Relaxed crystal structures

GaAl3N4 (Pm), relaxed in r2SCANh:
{"group": "Pm", "cell": {"a": 5.025, "b": 3.12, "c": 5.4, "beta": 90.03}, "sites": [["Ga", "1a", 0, 0, 0], ["Al", "1a", 0.4985, 0, 0.3346], ["Al", "1b", 0.4989, 0.5, 0.8313], ["Al", "1b", 0.9991, 0.5, 0.499], ["N", "1a", 0.3888, 0, 0.9998], ["N", "1a", 0.8763, 0, 0.3402], ["N", "1b", 0.3769, 0.5, 0.4991], ["N", "1b", 0.8745, 0.5, 0.8258]]}

Ga7Al24AsN32 (Cm), relaxed in r2SCANh:
{"group": "Cm", "cell": {"a": 14.75, "b": 12.47, "c": 10.067, "beta": 132.44}, "sites": [["Ga", "2a", 0, 0, 0], ["Ga", "2a", 0.0016, 0, 0.4998], ["Ga", "2a", 0.499, 0, 0.5003], ["Ga", "4b", 0.4962, 0.2466, 0.4981], ["Ga", "4b", 0.4989, 0.2497, 0.9996], ["Al", "2a", 0.323, 0, 0.5674], ["Al", "2a", 0.3337, 0, 0.0807], ["Al", "2a", 0.8339, 0, 0.0839], ["Al", "2a", 0.835, 0, 0.5854], ["Al", "4b", 0.0848, 0.125, 0.3356], ["Al", "4b", 0.0846, 0.1252, 0.8324], ["Al", "4b", 0.0847, 0.3763, 0.8341], ["Al", "4b", 0.089, 0.3727, 0.3419], ["Al", "4b", 0.2422, 0.1245, 0.7379], ["Al", "4b", 0.2485, 0.1256, 0.2449], ["Al", "4b", 0.2511, 0.3748, 0.7516], ["Al", "4b", 0.2563, 0.3746, 0.258], ["Al", "4b", 0.3333, 0.2483, 0.583], ["Al", "4b", 0.3332, 0.2494, 0.081], ["As", "2a", 0.5006, 0, 0.0038], ["N", "2a", 0.0005, 0, 0.1949], ["N", "2a", 0.001, 0, 0.6945], ["N", "2a", 0.2816, 0, 0.698], ["N", "2a", 0.3305, 0, 0.2666], ["N", "2a", 0.4967, 0, 0.6943], ["N", "2a", 0.5095, 0, 0.2087], ["N", "2a", 0.8309, 0, 0.77], ["N", "2a", 0.8317, 0, 0.2705], ["N", "4b", 0.0004, 0.2517, 0.6973], ["N", "4b", 0.0006, 0.2512, 0.1945], ["N", "4b", 0.0786, 0.1306, 0.5168], ["N", "4b", 0.086, 0.1259, 0.0214], ["N", "4b", 0.0883, 0.3756, 0.5282], ["N", "4b", 0.0937, 0.3773, 0.0347], ["N", "4b", 0.2482, 0.1283, 0.4304], ["N", "4b", 0.251, 0.1245, 0.9375], ["N", "4b", 0.2506, 0.3753, 0.94], ["N", "4b", 0.2535, 0.3747, 0.4436], ["N", "4b", 0.3293, 0.2489, 0.2655], ["N", "4b", 0.33, 0.2487, 0.7687]]}

YGa7Al24N32 (Cm), relaxed in r2SCANh:
{"group": "Cm", "cell": {"a": 14.825, "b": 12.541, "c": 10.085, "beta": 132.79}, "sites": [["Y", "2a", 0, 0, 0], ["Ga", "2a", 0.0014, 0, 0.512], ["Ga", "2a", 0.4998, 0, 0.507], ["Ga", "2a", 0.5006, 0, 0.0093], ["Ga", "4b", 0.0003, 0.2489, 0.5092], ["Ga", "4b", 0.0023, 0.2536, 0.01], ["Al", "2a", 0.334, 0, 0.0917], ["Al", "2a", 0.3338, 0, 0.5902], ["Al", "2a", 0.827, 0, 0.5808], ["Al", "2a", 0.8328, 0, 0.0958], ["Al", "4b", 0.0842, 0.3744, 0.3419], ["Al", "4b", 0.0845, 0.3757, 0.8421], ["Al", "4b", 0.0862, 0.1253, 0.3496], ["Al", "4b", 0.089, 0.1293, 0.843], ["Al", "4b", 0.2447, 0.3743, 0.7516], ["Al", "4b", 0.2503, 0.3748, 0.2579], ["Al", "4b", 0.2538, 0.125, 0.7616], ["Al", "4b", 0.2557, 0.1289, 0.2627], ["Al", "4b", 0.3335, 0.2503, 0.591], ["Al", "4b", 0.3345, 0.2511, 0.0914], ["N", "2a", 0.0009, 0, 0.2205], ["N", "2a", 0.0008, 0, 0.7123], ["N", "2a", 0.3294, 0, 0.2762], ["N", "2a", 0.3316, 0, 0.777], ["N", "2a", 0.5005, 0, 0.7018], ["N", "2a", 0.501, 0, 0.2042], ["N", "2a", 0.8087, 0, 0.7471], ["N", "2a", 0.8305, 0, 0.2821], ["N", "4b", 0, 0.2513, 0.7018], ["N", "4b", 0.0015, 0.2488, 0.2039], ["N", "4b", 0.0832, 0.3733, 0.5282], ["N", "4b", 0.0878, 0.3777, 0.0327], ["N", "4b", 0.0902, 0.125, 0.541], ["N", "4b", 0.0994, 0.1401, 0.0371], ["N", "4b", 0.2494, 0.3733, 0.4445], ["N", "4b", 0.2512, 0.1252, 0.4483], ["N", "4b", 0.2507, 0.3756, 0.9476], ["N", "4b", 0.2545, 0.1253, 0.9497], ["N", "4b", 0.3312, 0.2513, 0.7778], ["N", "4b", 0.3339, 0.253, 0.2794]]}

TlGa7Al24N32 (Cm), relaxed in r2SCANh:
{"group": "Cm", "cell": {"a": 14.818, "b": 12.525, "c": 10.106, "beta": 132.94}, "sites": [["Tl", "2a", 0, 0, 0], ["Ga", "2a", 0.0012, 0, 0.5003], ["Ga", "2a", 0.5003, 0, 0.4986], ["Ga", "2a", 0.5008, 0, 0.9999], ["Ga", "4b", 0.0003, 0.2496, 0.4999], ["Ga", "4b", 0.0014, 0.253, 0.0001], ["Al", "2a", 0.3335, 0, 0.5811], ["Al", "2a", 0.3339, 0, 0.0822], ["Al", "2a", 0.8304, 0, 0.5744], ["Al", "2a", 0.8313, 0, 0.085], ["Al", "4b", 0.0846, 0.3747, 0.333], ["Al", "4b", 0.0845, 0.3755, 0.8328], ["Al", "4b", 0.0866, 0.1264, 0.3404], ["Al", "4b", 0.087, 0.1271, 0.8315], ["Al", "4b", 0.247, 0.3739, 0.7452], ["Al", "4b", 0.2504, 0.3747, 0.249], ["Al", "4b", 0.2532, 0.125, 0.752], ["Al", "4b", 0.2546, 0.1273, 0.2529], ["Al", "4b", 0.3336, 0.2502, 0.5818], ["Al", "4b", 0.3342, 0.2507, 0.0821], ["N", "2a", 0.0008, 0, 0.2164], ["N", "2a", 0.0009, 0, 0.6961], ["N", "2a", 0.33, 0, 0.2672], ["N", "2a", 0.3313, 0, 0.7674], ["N", "2a", 0.5005, 0, 0.6926], ["N", "2a", 0.5011, 0, 0.1944], ["N", "2a", 0.812, 0, 0.7414], ["N", "2a", 0.8297, 0, 0.2709], ["N", "4b", 0.0002, 0.251, 0.6924], ["N", "4b", 0.0014, 0.2492, 0.1942], ["N", "4b", 0.0849, 0.3739, 0.5204], ["N", "4b", 0.0878, 0.377, 0.0231], ["N", "4b", 0.0898, 0.1257, 0.53], ["N", "4b", 0.0973, 0.1384, 0.0259], ["N", "4b", 0.2501, 0.3737, 0.4361], ["N", "4b", 0.251, 0.1251, 0.4384], ["N", "4b", 0.2509, 0.3755, 0.9382], ["N", "4b", 0.2536, 0.1252, 0.9397], ["N", "4b", 0.3311, 0.2507, 0.768], ["N", "4b", 0.3328, 0.2519, 0.269]]}

ScGa7Al24N32 (Cm), relaxed in r2SCANh:
{"group": "Cm", "cell": {"a": 14.784, "b": 12.512, "c": 10.057, "beta": 132.81}, "sites": [["Sc", "2a", 0, 0, 0], ["Ga", "2a", 0.0006, 0, 0.509], ["Ga", "2a", 0.5003, 0, 0.0076], ["Ga", "2a", 0.5, 0, 0.5065], ["Ga", "4b", 0.0002, 0.2493, 0.5074], ["Ga", "4b", 0.0009, 0.2519, 0.0079], ["Al", "2a", 0.3334, 0, 0.0898], ["Al", "2a", 0.3334, 0, 0.5892], ["Al", "2a", 0.8296, 0, 0.5843], ["Al", "2a", 0.833, 0, 0.0911], ["Al", "4b", 0.0842, 0.3747, 0.3408], ["Al", "4b", 0.0843, 0.3753, 0.8408], ["Al", "4b", 0.0852, 0.1249, 0.3436], ["Al", "4b", 0.0868, 0.1272, 0.8416], ["Al", "4b", 0.2474, 0.3745, 0.7537], ["Al", "4b", 0.2504, 0.3749, 0.2568], ["Al", "4b", 0.2519, 0.1249, 0.7584], ["Al", "4b", 0.2533, 0.1269, 0.2597], ["Al", "4b", 0.3332, 0.2502, 0.5895], ["Al", "4b", 0.3336, 0.2505, 0.0896], ["N", "2a", 0.0004, 0, 0.7071], ["N", "2a", 0.0005, 0, 0.2076], ["N", "2a", 0.3299, 0, 0.2755], ["N", "2a", 0.3308, 0, 0.7756], ["N", "2a", 0.5003, 0, 0.7012], ["N", "2a", 0.5005, 0, 0.2023], ["N", "2a", 0.8191, 0, 0.7607], ["N", "2a", 0.8304, 0, 0.2778], ["N", "4b", 0.0001, 0.2506, 0.7011], ["N", "4b", 0.0007, 0.2496, 0.2022], ["N", "4b", 0.0851, 0.374, 0.5293], ["N", "4b", 0.0874, 0.3763, 0.0315], ["N", "4b", 0.0885, 0.1248, 0.535], ["N", "4b", 0.0934, 0.1325, 0.0342], ["N", "4b", 0.2499, 0.3742, 0.4447], ["N", "4b", 0.2504, 0.3752, 0.9462], ["N", "4b", 0.2511, 0.1252, 0.447], ["N", "4b", 0.2524, 0.1251, 0.9472], ["N", "4b", 0.3304, 0.2505, 0.7759], ["N", "4b", 0.332, 0.2515, 0.2769]]}

InGa7Al24N32 (Cm), relaxed in r2SCANh:
{"group": "Cm", "cell": {"a": 14.8, "b": 12.515, "c": 10.086, "beta": 132.91}, "sites": [["In", "2a", 0, 0, 0], ["Ga", "2a", 0.0009, 0, 0.5027], ["Ga", "2a", 0.5004, 0, 0.0017], ["Ga", "2a", 0.5, 0, 0.5005], ["Ga", "4b", 0.0001, 0.2496, 0.5016], ["Ga", "4b", 0.0011, 0.2524, 0.0019], ["Al", "2a", 0.3335, 0, 0.0839], ["Al", "2a", 0.3332, 0, 0.583], ["Al", "2a", 0.8304, 0, 0.5779], ["Al", "2a", 0.8319, 0, 0.0862], ["Al", "4b", 0.0843, 0.3748, 0.3348], ["Al", "4b", 0.0844, 0.3754, 0.8348], ["Al", "4b", 0.0857, 0.1258, 0.3402], ["Al", "4b", 0.0865, 0.1269, 0.8344], ["Al", "4b", 0.2474, 0.3743, 0.7477], ["Al", "4b", 0.2504, 0.3748, 0.251], ["Al", "4b", 0.2524, 0.125, 0.7532], ["Al", "4b", 0.2535, 0.127, 0.2538], ["Al", "4b", 0.3332, 0.2502, 0.5835], ["Al", "4b", 0.3338, 0.2506, 0.0837], ["N", "2a", 0.0005, 0, 0.2104], ["N", "2a", 0.0006, 0, 0.6986], ["N", "2a", 0.3297, 0, 0.269], ["N", "2a", 0.3309, 0, 0.7694], ["N", "2a", 0.5002, 0, 0.6947], ["N", "2a", 0.5007, 0, 0.1961], ["N", "2a", 0.8167, 0, 0.7506], ["N", "2a", 0.83, 0, 0.2723], ["N", "4b", 0, 0.2508, 0.6947], ["N", "4b", 0.0009, 0.2494, 0.1961], ["N", "4b", 0.0851, 0.3741, 0.5229], ["N", "4b", 0.0876, 0.3766, 0.0253], ["N", "4b", 0.0889, 0.1253, 0.5303], ["N", "4b", 0.0946, 0.1349, 0.0276], ["N", "4b", 0.25, 0.3741, 0.4385], ["N", "4b", 0.2508, 0.1251, 0.4404], ["N", "4b", 0.2507, 0.3754, 0.9402], ["N", "4b", 0.2527, 0.1252, 0.9413], ["N", "4b", 0.3307, 0.2505, 0.7698], ["N", "4b", 0.3321, 0.2516, 0.2706]]}

BiGa7Al24N32 (Cm), relaxed in r2SCANh:
{"group": "Cm", "cell": {"a": 14.85, "b": 12.539, "c": 10.134, "beta": 132.87}, "sites": [["Bi", "2a", 0, 0, 0], ["Ga", "2a", 0.0036, 0, 0.5018], ["Ga", "2a", 0.5021, 0, 0.5011], ["Ga", "2a", 0.5029, 0, 0.0032], ["Ga", "4b", 0.0016, 0.2492, 0.5032], ["Ga", "4b", 0.0042, 0.2535, 0.0035], ["Al", "2a", 0.3358, 0, 0.5841], ["Al", "2a", 0.3367, 0, 0.0863], ["Al", "2a", 0.8292, 0, 0.5708], ["Al", "2a", 0.8337, 0, 0.0919], ["Al", "4b", 0.0865, 0.3745, 0.336], ["Al", "4b", 0.0866, 0.3757, 0.8357], ["Al", "4b", 0.0895, 0.1266, 0.3485], ["Al", "4b", 0.0905, 0.1282, 0.8332], ["Al", "4b", 0.2459, 0.3739, 0.7437], ["Al", "4b", 0.2516, 0.3742, 0.2513], ["Al", "4b", 0.2569, 0.1252, 0.7572], ["Al", "4b", 0.2585, 0.1286, 0.2574], ["Al", "4b", 0.3357, 0.2503, 0.5849], ["Al", "4b", 0.3368, 0.2513, 0.0853], ["N", "2a", 0.0027, 0, 0.7008], ["N", "2a", 0.004, 0, 0.2339], ["N", "2a", 0.3319, 0, 0.2702], ["N", "2a", 0.3339, 0, 0.7706], ["N", "2a", 0.5025, 0, 0.6952], ["N", "2a", 0.5035, 0, 0.1978], ["N", "2a", 0.8031, 0, 0.7263], ["N", "2a", 0.8305, 0, 0.2758], ["N", "4b", 0.0019, 0.2515, 0.6953], ["N", "4b", 0.004, 0.2483, 0.1975], ["N", "4b", 0.0844, 0.3729, 0.5207], ["N", "4b", 0.0896, 0.3774, 0.0255], ["N", "4b", 0.0936, 0.1267, 0.5386], ["N", "4b", 0.1031, 0.1414, 0.0291], ["N", "4b", 0.2512, 0.3723, 0.437], ["N", "4b", 0.253, 0.1251, 0.4414], ["N", "4b", 0.2532, 0.3762, 0.9409], ["N", "4b", 0.2574, 0.1253, 0.9442], ["N", "4b", 0.3337, 0.2515, 0.7716], ["N", "4b", 0.3358, 0.253, 0.2723]]}

Ga7Al24SbN32 (Cm), relaxed in r2SCANh:
{"group": "Cm", "cell": {"a": 14.841, "b": 12.505, "c": 10.159, "beta": 133.1}, "sites": [["Ga", "2a", 0, 0, 0], ["Ga", "2a", 0.0009, 0, 0.5001], ["Ga", "2a", 0.4998, 0, 0.5213], ["Ga", "4b", 0.0014, 0.2474, 0.4988], ["Ga", "4b", 0.4996, 0.2504, 0.9998], ["Al", "2a", 0.1661, 0, 0.9161], ["Al", "2a", 0.1687, 0, 0.4198], ["Al", "2a", 0.6685, 0, 0.4326], ["Al", "2a", 0.6702, 0, 0.9084], ["Al", "4b", 0.1665, 0.2515, 0.9173], ["Al", "4b", 0.1679, 0.2495, 0.4182], ["Al", "4b", 0.2454, 0.1262, 0.2431], ["Al", "4b", 0.2482, 0.1261, 0.7497], ["Al", "4b", 0.2527, 0.3734, 0.7508], ["Al", "4b", 0.2527, 0.3746, 0.2545], ["Al", "4b", 0.4143, 0.1267, 0.6515], ["Al", "4b", 0.415, 0.1254, 0.1787], ["Al", "4b", 0.4164, 0.3755, 0.1665], ["Al", "4b", 0.4164, 0.3746, 0.6667], ["Sb", "2a", 0.5015, 0, 0.9995], ["N", "2a", 0.001, 0, 0.307], ["N", "2a", 0.17, 0, 0.2329], ["N", "2a", 0.1708, 0, 0.7324], ["N", "2a", 0.5001, 0, 0.3126], ["N", "2a", 0.5003, 0, 0.7353], ["N", "2a", 0.6793, 0, 0.2563], ["N", "2a", 0.6807, 0, 0.732], ["N", "2a", 0.9994, 0, 0.8059], ["N", "4b", 0.0017, 0.2478, 0.3079], ["N", "4b", 0.1684, 0.2517, 0.2305], ["N", "4b", 0.17, 0.2509, 0.7329], ["N", "4b", 0.2454, 0.1254, 0.0572], ["N", "4b", 0.2496, 0.3766, 0.0622], ["N", "4b", 0.2519, 0.1247, 0.5644], ["N", "4b", 0.2517, 0.3723, 0.5639], ["N", "4b", 0.4071, 0.1329, 0.4585], ["N", "4b", 0.4086, 0.1298, 0.9854], ["N", "4b", 0.4146, 0.3746, 0.9781], ["N", "4b", 0.415, 0.376, 0.4788], ["N", "4b", 0.4991, 0.248, 0.8053]]}
